Relaxed structures: P63/mmc YCuO2(11-20) on I41/amd TaBO4(100)

1 cell of YCuO2(11-20) on 2 of TaBO4(100), with [1-100] along [010]; the film is strained by +1.8% and −3.3% in the plane and +1.1% along its normal. The learned potential PET-MAD placed the film on the substrate, for up to three pairs of terminations. DFT then relaxed up to 6 Å on each side of the interface, with the rest of the substrate held and the rest of the film rigid, and the same atoms of each slab alone.

The interface (24 B, 22 Cu, 140 O, 24 Ta and 22 Y atoms), relaxed in r2SCAN+rVV10:
232
Lattice="0 6.2031 0 -10.9728 0 0 0 0 50.4" pbc="T T F"
O -5.777 0 6.743
O -0.29 0 6.743
O -6.567 3.1 6.742
O -1.08 3.1 6.742
O -7.854 1.083 7.694
O -2.368 1.083 7.694
O -9.975 2.015 7.691
O -4.489 2.015 7.691
B -5.508 3.099 7.7
B -0.021 3.099 7.7
O -9.976 4.185 7.69
O -4.489 4.185 7.69
O -7.853 5.117 7.693
O -2.366 5.117 7.693
B -6.835 6.201 7.701
B -1.348 6.201 7.701
Ta -8.14 3.101 7.875
Ta -2.653 3.101 7.875
Ta -9.689 6.201 7.876
Ta -4.203 6.201 7.876
O -6.396 3.1 8.976
O -0.909 3.1 8.976
O -5.947 6.202 8.975
O -0.46 6.202 8.975
O -8.626 3.103 9.827
O -3.14 3.103 9.827
O -9.203 6.202 9.828
O -3.717 6.202 9.828
Ta -5.496 0 10.943
Ta -0.01 0 10.943
B -9.596 3.101 10.948
Ta -6.847 3.101 10.943
B -4.11 3.101 10.948
Ta -1.361 3.101 10.943
B -8.233 6.202 10.947
B -2.747 6.202 10.947
O -7.279 1.11 10.952
O -1.793 1.11 10.952
O -10.55 1.991 10.954
O -5.064 1.991 10.954
O -10.551 4.211 10.953
O -5.064 4.211 10.953
O -7.28 5.092 10.952
O -1.793 5.092 10.952
O -9.191 0 12.055
O -3.704 0 12.055
O -8.64 3.102 12.055
O -3.154 3.102 12.055
O -5.897 0 12.935
O -0.411 0 12.935
O -6.447 3.102 12.935
O -0.961 3.102 12.935
Ta -9.601 0 14.046
B -6.858 0 14.046
Ta -4.115 0 14.046
B -1.372 0 14.046
O -7.819 1.111 14.046
O -2.333 1.111 14.046
O -10.012 1.991 14.046
O -4.526 1.991 14.046
Ta -8.23 3.102 14.046
B -5.486 3.102 14.046
Ta -2.743 3.102 14.046
B 0 3.102 14.046
O -10.012 4.212 14.046
O -4.526 4.212 14.046
O -7.819 5.093 14.046
O -2.333 5.093 14.046
O -5.897 0 15.157
O -0.411 0 15.157
O -6.447 3.102 15.157
O -0.961 3.102 15.157
O -9.191 0 16.037
O -3.704 0 16.037
O -8.64 3.102 16.037
O -3.154 3.102 16.037
B -8.23 0 17.148
Ta -5.486 0 17.148
B -2.743 0 17.148
Ta 0 0 17.148
O -7.269 1.111 17.148
O -1.782 1.111 17.148
O -10.562 1.991 17.148
O -5.076 1.991 17.148
B -9.601 3.102 17.148
Ta -6.858 3.102 17.148
B -4.115 3.102 17.148
Ta -1.372 3.102 17.148
O -10.562 4.212 17.148
O -5.076 4.212 17.148
O -7.269 5.093 17.148
O -1.782 5.093 17.148
O -9.191 0 18.258
O -3.704 0 18.258
O -8.64 3.102 18.258
O -3.154 3.102 18.258
O -5.897 0 19.139
O -0.411 0 19.139
O -6.447 3.102 19.139
O -0.961 3.102 19.139
Ta -9.59 0.004 20.218
Ta -4.111 0.004 20.234
B -1.393 0.003 20.208
O -7.812 1.106 20.218
O -2.338 1.108 20.224
O -7.812 5.093 20.225
O -2.339 5.102 20.233
B -6.872 6.2 20.219
O -10.018 1.991 20.268
O -4.54 1.985 20.261
Ta -8.217 3.1 20.279
B -5.515 3.102 20.288
Ta -2.749 3.104 20.266
B -0.02 3.107 20.276
O -10.015 4.217 20.278
O -4.539 4.221 20.271
O -0.43 0.016 21.342
O -6.475 3.098 21.383
O -1.002 3.114 21.362
O -5.911 6.202 21.375
O -9.138 0.006 22.178
O -3.679 0.031 22.249
O -3.201 3.075 22.235
O -8.641 3.046 22.276
Ta -0.013 6.18 23.226
O -10.672 1.969 23.265
B -9.66 3.033 23.346
O -10.587 4.214 23.282
Ta -5.475 6.168 23.284
O -5.178 1.97 23.371
B -4.16 3.053 23.367
O -5.135 4.196 23.405
O -1.815 5.118 23.41
B -8.316 6.159 23.378
Ta -1.444 3.133 23.46
O -7.316 5.081 23.476
B -2.829 6.179 23.454
O -7.278 1.02 23.629
Ta -6.973 3.09 23.558
O -1.783 1.055 23.672
O -9.367 0.027 24.375
O -3.25 3.008 24.445
O -3.836 0.007 24.499
O -8.842 2.945 24.502
O -0.977 3.296 25.341
O -6.71 3.052 25.494
Cu -10.448 4.224 26.042
Y -8.216 1.007 26.08
Y -2.535 1.471 26.061
Cu -5.125 3.083 26.314
O -9.172 5.316 26.779
O -3.582 2.926 27.139
O -6.609 0.086 27.371
Cu -4.807 6.138 27.539
O -1.076 2.007 27.703
Y -7.549 4.225 27.71
O -2.975 6.139 27.651
Y -1.938 4.148 27.803
Cu -10.29 2.205 27.879
O -8.492 2.169 27.893
O -6.388 3.167 29.42
Y -7.254 1.084 29.507
Y -1.927 1.057 29.518
Cu -4.596 3.169 29.528
Cu -10.065 5.244 29.522
O -0.891 5.229 29.459
O -8.258 5.255 29.577
O -2.793 3.155 29.653
O -6.304 0.011 31.292
Cu -4.521 0.021 31.289
O -2.739 0.028 31.293
Cu -10.007 2.089 31.291
O -8.225 2.105 31.292
O -0.818 2.078 31.293
Y -7.263 4.16 31.291
Y -1.776 4.155 31.292
Y -7.263 1.058 33.069
Y -1.776 1.053 33.07
O -6.304 3.112 33.069
Cu -4.521 3.123 33.067
O -2.739 3.13 33.071
Cu -10.007 5.191 33.069
O -8.225 5.206 33.07
O -0.818 5.179 33.071
O -6.304 0.011 34.847
Cu -4.521 0.021 34.844
O -2.739 0.028 34.849
Cu -10.007 2.089 34.847
O -8.225 2.105 34.847
O -0.818 2.078 34.849
Y -7.263 4.16 34.847
Y -1.776 4.155 34.848
Y -7.263 1.058 36.624
Y -1.776 1.053 36.626
O -6.304 3.112 36.625
Cu -4.521 3.123 36.622
O -2.739 3.13 36.626
Cu -10.007 5.191 36.625
O -8.225 5.206 36.625
O -0.818 5.179 36.626
O -6.304 0.011 38.403
Cu -4.521 0.021 38.4
O -2.739 0.028 38.404
Cu -10.007 2.089 38.402
O -8.225 2.105 38.403
O -0.818 2.078 38.404
Y -7.263 4.16 38.402
Y -1.776 4.155 38.404
Y -7.264 1.057 40.129
Y -1.777 1.054 40.137
O -6.309 3.125 40.189
Cu -4.521 3.123 40.188
O -2.733 3.123 40.192
Cu -10.009 5.193 40.191
O -8.222 5.19 40.189
O -0.825 5.187 40.193
O -6.298 0.036 41.929
O -2.755 0.035 41.934
Cu -4.526 0.077 41.883
Cu -10.011 2.03 41.893
O -8.24 2.073 41.928
O -0.81 2.073 41.939
Y -7.263 4.156 42.061
Y -1.777 4.158 42.067
Y -7.271 1.054 43.546
Y -1.785 1.055 43.552
Cu -4.525 2.944 43.598
Cu -10.009 5.379 43.593
O -6.301 2.967 43.672
O -2.75 2.974 43.675
O -8.235 5.333 43.674
O -0.812 5.344 43.677

The strained slab of P63/mmc YCuO2(11-20) alone (22 Cu, 44 O and 22 Y atoms), relaxed in r2SCAN+rVV10:
88
Lattice="0 6.2031 0 -10.9728 0 0 0 0 30.72" pbc="T T F"
O -6.259 2.951 6.542
O -2.713 2.977 6.535
O -8.197 5.324 6.537
O -0.771 5.35 6.541
Cu -4.485 2.925 6.587
Cu -9.97 5.379 6.588
Y -7.25 1.049 6.662
Y -1.759 1.052 6.658
Y -7.222 4.149 8.143
Y -1.738 4.154 8.14
O -6.261 0.033 8.271
O -2.721 0.028 8.277
Cu -4.491 0.09 8.306
Cu -9.977 2.009 8.305
O -8.207 2.072 8.283
O -0.773 2.069 8.267
O -6.264 3.116 10.015
Cu -4.479 3.108 10.008
O -2.694 3.118 10.015
Cu -9.968 5.196 10.006
O -8.183 5.186 10.014
O -0.781 5.186 10.014
Y -1.739 1.049 10.07
Y -7.225 1.051 10.074
O -6.264 0.005 11.803
Cu -4.481 0.016 11.801
O -2.699 0.023 11.805
Cu -9.967 2.084 11.803
O -8.185 2.099 11.804
O -0.777 2.073 11.805
Y -1.736 4.149 11.804
Y -7.222 4.154 11.803
Y -1.736 1.048 13.582
Y -7.222 1.053 13.581
O -6.264 3.107 13.581
Cu -4.481 3.117 13.579
O -2.699 3.124 13.583
Cu -9.967 5.186 13.581
O -8.185 5.201 13.582
O -0.777 5.174 13.582
O -6.264 0.005 15.359
Cu -4.481 0.016 15.356
O -2.699 0.023 15.36
Cu -9.967 2.084 15.359
O -8.185 2.099 15.359
O -0.777 2.073 15.36
Y -1.736 4.149 15.36
Y -7.222 4.154 15.358
Y -1.736 1.048 17.138
Y -7.222 1.053 17.136
O -6.264 3.107 17.137
Cu -4.481 3.117 17.134
O -2.699 3.124 17.138
Cu -9.967 5.186 17.136
O -8.185 5.201 17.137
O -0.777 5.174 17.138
O -6.264 0.005 18.915
Cu -4.481 0.016 18.912
O -2.699 0.023 18.916
Cu -9.967 2.084 18.914
O -8.185 2.099 18.915
O -0.777 2.073 18.916
Y -1.736 4.149 18.916
Y -7.222 4.154 18.914
Y -1.737 1.048 20.648
Y -7.223 1.052 20.641
O -6.268 3.119 20.701
Cu -4.48 3.118 20.7
O -2.693 3.118 20.704
Cu -9.969 5.187 20.703
O -8.181 5.185 20.701
O -0.784 5.182 20.704
O -6.257 0.031 22.441
O -2.715 0.03 22.446
Cu -4.486 0.071 22.395
Cu -9.97 2.024 22.405
O -8.199 2.067 22.44
O -0.77 2.068 22.45
Y -7.223 4.15 22.572
Y -1.737 4.152 22.579
Y -7.231 1.049 24.057
Y -1.744 1.05 24.064
Cu -4.484 2.939 24.11
Cu -9.969 5.374 24.105
O -6.261 2.962 24.183
O -2.709 2.969 24.187
O -8.194 5.327 24.185
O -0.772 5.338 24.189
